Relaxed structures: Fm-3m Pt(100) on Pm-3n W(100)

13 cells of Pt(100) on 4 of W(100), with [05-1] along [010]; the film is strained by +0.4% and +0.4% in the plane and −0.6% along its normal. The learned potential PET-MAD placed the film on the substrate, for up to three pairs of terminations. DFT then relaxed up to 6 Å on each side of the interface, with the rest of the substrate held and the rest of the film rigid, and the same atoms of each slab alone.

The interface (Pt78W80), relaxed in r2SCAN+rVV10:
158
Lattice="10.0741 0 0 0 10.0741 0 0 0 35.84" pbc="T T F"
W 2.52 2.518 6.745
W 7.557 2.518 6.745
W 2.52 7.555 6.745
W 7.557 7.555 6.745
W 3.787 0.003 6.866
W 8.824 0.003 6.866
W 1.271 5.031 6.869
W 3.787 5.04 6.866
W 6.308 5.031 6.869
W 8.824 5.04 6.866
W 1.271 10.068 6.869
W 6.308 10.068 6.869
W 0 2.517 7.73
W 5.037 2.517 7.73
W 0 7.554 7.73
W 5.037 7.554 7.73
W 0.002 0 9.203
W 5.039 0 9.203
W 2.518 1.267 9.198
W 7.555 1.267 9.198
W 2.521 3.767 9.197
W 7.558 3.767 9.197
W 0.002 5.037 9.203
W 5.039 5.037 9.203
W 2.518 6.304 9.198
W 7.555 6.304 9.198
W 2.521 8.803 9.197
W 7.558 8.803 9.197
W 0.001 2.519 10.37
W 5.038 2.519 10.37
W 0.001 7.555 10.37
W 5.038 7.555 10.37
W 1.259 0 11.673
W 3.778 0 11.673
W 6.296 0 11.673
W 8.815 0 11.673
W 2.519 2.519 11.673
W 7.556 2.519 11.673
W 1.259 5.037 11.673
W 3.778 5.037 11.673
W 6.296 5.037 11.673
W 8.815 5.037 11.673
W 2.519 7.556 11.673
W 7.556 7.556 11.673
W 5.034 2.514 12.947
W 0 7.557 12.873
W 0.004 2.521 12.96
W 5.04 7.542 12.963
W 0.011 0.015 14.178
W 2.525 1.257 14.191
W 7.565 1.251 14.171
W 2.518 3.77 14.199
W 7.551 3.769 14.174
W 5.029 5.024 14.198
W 10.069 5.029 14.179
W 2.52 6.294 14.185
W 7.54 6.296 14.196
W 2.535 8.807 14.173
W 7.551 8.799 14.195
W 5.046 10.056 14.177
W 10.073 7.566 15.347
W 5.026 2.49 15.527
W 0.018 2.531 15.574
W 5.041 7.517 15.58
W 7.548 2.507 16.622
W 8.77 5.07 16.642
W 6.351 10.022 16.639
W 1.313 0.012 16.66
W 2.513 2.522 16.707
W 3.727 4.989 16.686
W 6.245 5.007 16.699
W 1.194 5.054 16.695
W 2.532 7.535 16.673
W 7.525 7.532 16.741
W 3.844 10.05 16.651
W 8.886 10.068 16.683
W 10.054 7.566 17.799
W 5.202 2.38 18.179
W 9.893 2.646 18.24
W 4.915 7.419 18.281
Pt 7.548 1.196 18.851
Pt 2.898 1.278 18.922
Pt 7.562 3.776 18.914
Pt 2.653 8.836 18.915
Pt 2.094 3.704 18.995
Pt 2.578 6.248 19.002
Pt 7.919 8.762 19.049
Pt 0.178 0.28 19.071
Pt 4.878 4.748 19.114
Pt 9.898 5.234 19.096
Pt 7.141 6.321 19.063
Pt 5.221 9.848 19.112
Pt 0.492 7.734 20.171
Pt 5.576 2.542 20.826
Pt 9.421 3.315 21.009
Pt 4.871 6.611 21.013
Pt 1.667 1.919 21.203
Pt 3.382 4.151 21.315
Pt 6.316 8.874 21.332
Pt 4.004 0.383 21.375
Pt 7.9 1.08 21.419
Pt 7.054 4.829 21.353
Pt 8.42 7.184 21.388
Pt 1.046 5.517 21.453
Pt 2.684 8.072 21.473
Pt 0.133 9.782 21.628
Pt 5.949 0.758 23.296
Pt 9.829 1.587 23.337
Pt 3.683 2.285 23.267
Pt 7.49 3.018 23.279
Pt 1.354 3.747 23.316
Pt 5.204 4.534 23.282
Pt 9.059 5.282 23.268
Pt 2.948 6.09 23.313
Pt 6.667 6.833 23.302
Pt 0.539 7.617 23.303
Pt 4.482 8.449 23.331
Pt 8.239 9.192 23.349
Pt 2.142 10.044 23.348
Pt 4.038 0.308 25.255
Pt 7.913 1.083 25.255
Pt 1.714 1.858 25.255
Pt 5.588 2.633 25.255
Pt 9.463 3.408 25.255
Pt 3.264 4.183 25.255
Pt 7.138 4.958 25.255
Pt 0.939 5.733 25.255
Pt 4.813 6.508 25.255
Pt 8.688 7.283 25.255
Pt 2.489 8.058 25.255
Pt 6.363 8.833 25.255
Pt 0.164 9.607 25.255
Pt 5.977 0.696 27.203
Pt 9.851 1.471 27.203
Pt 3.652 2.246 27.203
Pt 7.527 3.02 27.203
Pt 1.327 3.796 27.203
Pt 5.202 4.57 27.203
Pt 9.077 5.345 27.203
Pt 2.877 6.12 27.203
Pt 6.752 6.895 27.203
Pt 0.552 7.67 27.203
Pt 4.427 8.445 27.203
Pt 8.302 9.22 27.203
Pt 2.102 9.995 27.203
Pt 4.04 0.31 29.102
Pt 7.915 1.085 29.102
Pt 1.715 1.859 29.102
Pt 5.59 2.634 29.102
Pt 9.464 3.409 29.102
Pt 3.265 4.184 29.102
Pt 7.139 4.959 29.102
Pt 0.94 5.734 29.102
Pt 4.815 6.509 29.102
Pt 8.689 7.284 29.102
Pt 2.49 8.059 29.102
Pt 6.365 8.834 29.102
Pt 0.165 9.609 29.102

The strained slab of Fm-3m Pt(100) alone (Pt78), relaxed in r2SCAN+rVV10:
78
Lattice="10.0741 0 0 0 10.0741 0 0 0 23.04" pbc="T T F"
Pt 5.998 0.651 6.721
Pt 9.871 1.424 6.721
Pt 3.672 2.201 6.721
Pt 7.547 2.976 6.721
Pt 1.348 3.75 6.721
Pt 5.222 4.525 6.721
Pt 9.097 5.3 6.721
Pt 2.897 6.075 6.721
Pt 6.772 6.85 6.721
Pt 0.574 7.625 6.721
Pt 4.447 8.399 6.721
Pt 8.322 9.175 6.721
Pt 2.123 9.95 6.721
Pt 4.059 0.263 8.616
Pt 7.934 1.038 8.617
Pt 1.734 1.812 8.617
Pt 5.609 2.587 8.617
Pt 9.484 3.362 8.617
Pt 3.284 4.137 8.617
Pt 7.159 4.912 8.617
Pt 0.96 5.687 8.617
Pt 4.834 6.462 8.617
Pt 8.709 7.237 8.616
Pt 2.51 8.012 8.617
Pt 6.384 8.787 8.617
Pt 0.185 9.561 8.617
Pt 5.995 0.649 10.551
Pt 9.87 1.424 10.551
Pt 3.671 2.199 10.551
Pt 7.545 2.974 10.551
Pt 1.346 3.749 10.551
Pt 5.221 4.524 10.551
Pt 9.095 5.299 10.551
Pt 2.896 6.074 10.551
Pt 6.77 6.849 10.551
Pt 0.571 7.623 10.551
Pt 4.446 8.399 10.551
Pt 8.32 9.173 10.551
Pt 2.121 9.948 10.551
Pt 4.058 0.261 12.492
Pt 7.932 1.036 12.492
Pt 1.733 1.811 12.492
Pt 5.608 2.586 12.492
Pt 9.482 3.361 12.492
Pt 3.283 4.136 12.492
Pt 7.157 4.911 12.492
Pt 0.958 5.686 12.492
Pt 4.833 6.461 12.492
Pt 8.707 7.236 12.492
Pt 2.508 8.011 12.492
Pt 6.383 8.786 12.492
Pt 0.183 9.56 12.492
Pt 5.996 0.649 14.439
Pt 9.871 1.424 14.439
Pt 3.671 2.199 14.439
Pt 7.546 2.973 14.439
Pt 1.347 3.748 14.439
Pt 5.221 4.523 14.439
Pt 9.096 5.298 14.439
Pt 2.896 6.073 14.439
Pt 6.771 6.848 14.439
Pt 0.572 7.623 14.439
Pt 4.446 8.398 14.439
Pt 8.321 9.173 14.439
Pt 2.122 9.948 14.439
Pt 4.059 0.263 16.339
Pt 7.934 1.038 16.339
Pt 1.734 1.812 16.339
Pt 5.609 2.587 16.339
Pt 9.484 3.362 16.339
Pt 3.284 4.137 16.339
Pt 7.159 4.912 16.339
Pt 0.959 5.687 16.339
Pt 4.834 6.462 16.339
Pt 8.709 7.237 16.339
Pt 2.509 8.012 16.339
Pt 6.384 8.787 16.339
Pt 0.184 9.562 16.339

The interface (Pt78W80), relaxed in r2SCAN+rVV10:
158
Lattice="10.0741 0 0 0 10.0741 0 0 0 36" pbc="T T F"
W 5.032 2.516 6.503
W 10.069 2.516 6.503
W 5.032 7.553 6.503
W 10.069 7.553 6.503
W 0.002 0 7.466
W 5.039 0 7.466
W 0.002 5.037 7.466
W 5.039 5.037 7.466
W 2.521 1.248 7.706
W 7.558 1.248 7.706
W 2.522 3.786 7.707
W 7.559 3.786 7.707
W 2.521 6.285 7.706
W 7.558 6.285 7.706
W 2.522 8.823 7.707
W 7.559 8.823 7.707
W 0 2.517 8.882
W 5.037 2.517 8.882
W 0 7.554 8.882
W 5.037 7.554 8.882
W 1.252 0 10.132
W 6.289 0 10.132
W 1.252 5.037 10.132
W 3.79 5.035 10.132
W 6.289 5.037 10.132
W 8.827 5.035 10.132
W 3.79 10.072 10.132
W 8.827 10.072 10.132
W 2.519 2.519 10.154
W 7.556 2.519 10.154
W 2.519 7.556 10.154
W 7.556 7.556 10.154
W 0.001 2.517 11.419
W 5.038 2.517 11.419
W 0.001 7.554 11.419
W 5.038 7.554 11.419
W 0 0 12.658
W 5.037 0 12.658
W 2.519 1.259 12.658
W 7.556 1.259 12.658
W 2.519 3.778 12.658
W 7.556 3.778 12.658
W 0 5.037 12.658
W 5.037 5.037 12.658
W 2.519 6.296 12.658
W 7.556 6.296 12.658
W 2.519 8.815 12.658
W 7.556 8.815 12.658
W 5.031 7.538 13.944
W 0.006 7.573 13.945
W 0 2.534 14.004
W 5.037 2.503 14.003
W 8.805 0.036 15.148
W 6.304 5 15.15
W 8.843 5.049 15.142
W 2.518 7.555 15.139
W 7.555 7.555 15.086
W 6.267 10.063 15.143
W 1.235 0.031 15.178
W 2.518 2.518 15.197
W 7.555 2.519 15.162
W 3.801 5.006 15.178
W 1.275 5.061 15.199
W 3.76 10.05 15.199
W 5.031 7.482 16.524
W 0.003 7.63 16.526
W 5.01 2.446 16.636
W 0.024 2.591 16.636
W 7.627 6.306 17.466
W 7.482 8.804 17.465
W 7.392 1.251 17.578
W 7.716 3.784 17.579
W 2.656 6.302 17.586
W 2.377 8.808 17.586
W 9.929 0.086 17.674
W 2.521 1.26 17.664
W 2.516 3.776 17.663
W 5.179 4.951 17.676
W 0.078 5.282 17.751
W 4.956 9.828 17.752
Pt 5.753 7.233 19.25
Pt 9.344 7.878 19.253
Pt 8.917 1.806 19.56
Pt 6.182 3.223 19.555
Pt 1.179 0.139 19.803
Pt 3.847 4.899 19.803
Pt 7.932 5.405 19.812
Pt 7.157 9.706 19.808
Pt 4.725 1.048 19.881
Pt 0.288 3.989 19.882
Pt 1.588 6.469 19.857
Pt 3.434 8.639 19.858
Pt 2.508 2.521 19.965
Pt 7.545 7.556 21.608
Pt 5.993 5.251 21.677
Pt 9.099 9.859 21.676
Pt 6.768 1.427 21.778
Pt 0.552 2.061 21.849
Pt 4.467 2.976 21.847
Pt 8.323 3.608 21.778
Pt 9.789 6.028 21.757
Pt 3.711 6.792 21.77
Pt 1.307 8.318 21.768
Pt 5.302 9.083 21.759
Pt 2.929 0.536 21.892
Pt 2.089 4.501 21.89
Pt 0.946 0.146 23.747
Pt 8.7 1.71 23.742
Pt 6.392 3.326 23.742
Pt 4.072 4.891 23.747
Pt 7.914 5.633 23.714
Pt 1.7 6.425 23.748
Pt 5.654 7.17 23.697
Pt 9.437 7.941 23.696
Pt 3.317 8.685 23.748
Pt 7.178 9.477 23.714
Pt 4.872 0.967 23.757
Pt 2.509 2.519 23.764
Pt 0.146 4.071 23.757
Pt 2.896 0.581 25.673
Pt 6.771 1.356 25.673
Pt 0.572 2.131 25.673
Pt 4.446 2.906 25.673
Pt 8.321 3.681 25.673
Pt 2.122 4.456 25.673
Pt 5.996 5.231 25.673
Pt 9.871 6.006 25.673
Pt 3.671 6.78 25.673
Pt 7.546 7.555 25.673
Pt 1.347 8.33 25.673
Pt 5.221 9.105 25.673
Pt 9.096 9.88 25.673
Pt 0.96 0.194 27.621
Pt 4.835 0.968 27.621
Pt 8.71 1.743 27.621
Pt 2.51 2.518 27.621
Pt 6.385 3.293 27.621
Pt 0.185 4.068 27.621
Pt 4.06 4.843 27.621
Pt 7.935 5.618 27.621
Pt 1.735 6.393 27.621
Pt 5.61 7.168 27.621
Pt 9.485 7.943 27.621
Pt 3.285 8.718 27.621
Pt 7.16 9.493 27.621
Pt 2.898 0.582 29.521
Pt 6.772 1.357 29.521
Pt 0.573 2.132 29.521
Pt 4.448 2.907 29.521
Pt 8.322 3.682 29.521
Pt 2.123 4.457 29.521
Pt 5.998 5.232 29.521
Pt 9.872 6.007 29.521
Pt 3.673 6.782 29.521
Pt 7.547 7.557 29.521
Pt 1.348 8.332 29.521
Pt 5.223 9.107 29.521
Pt 9.097 9.881 29.521
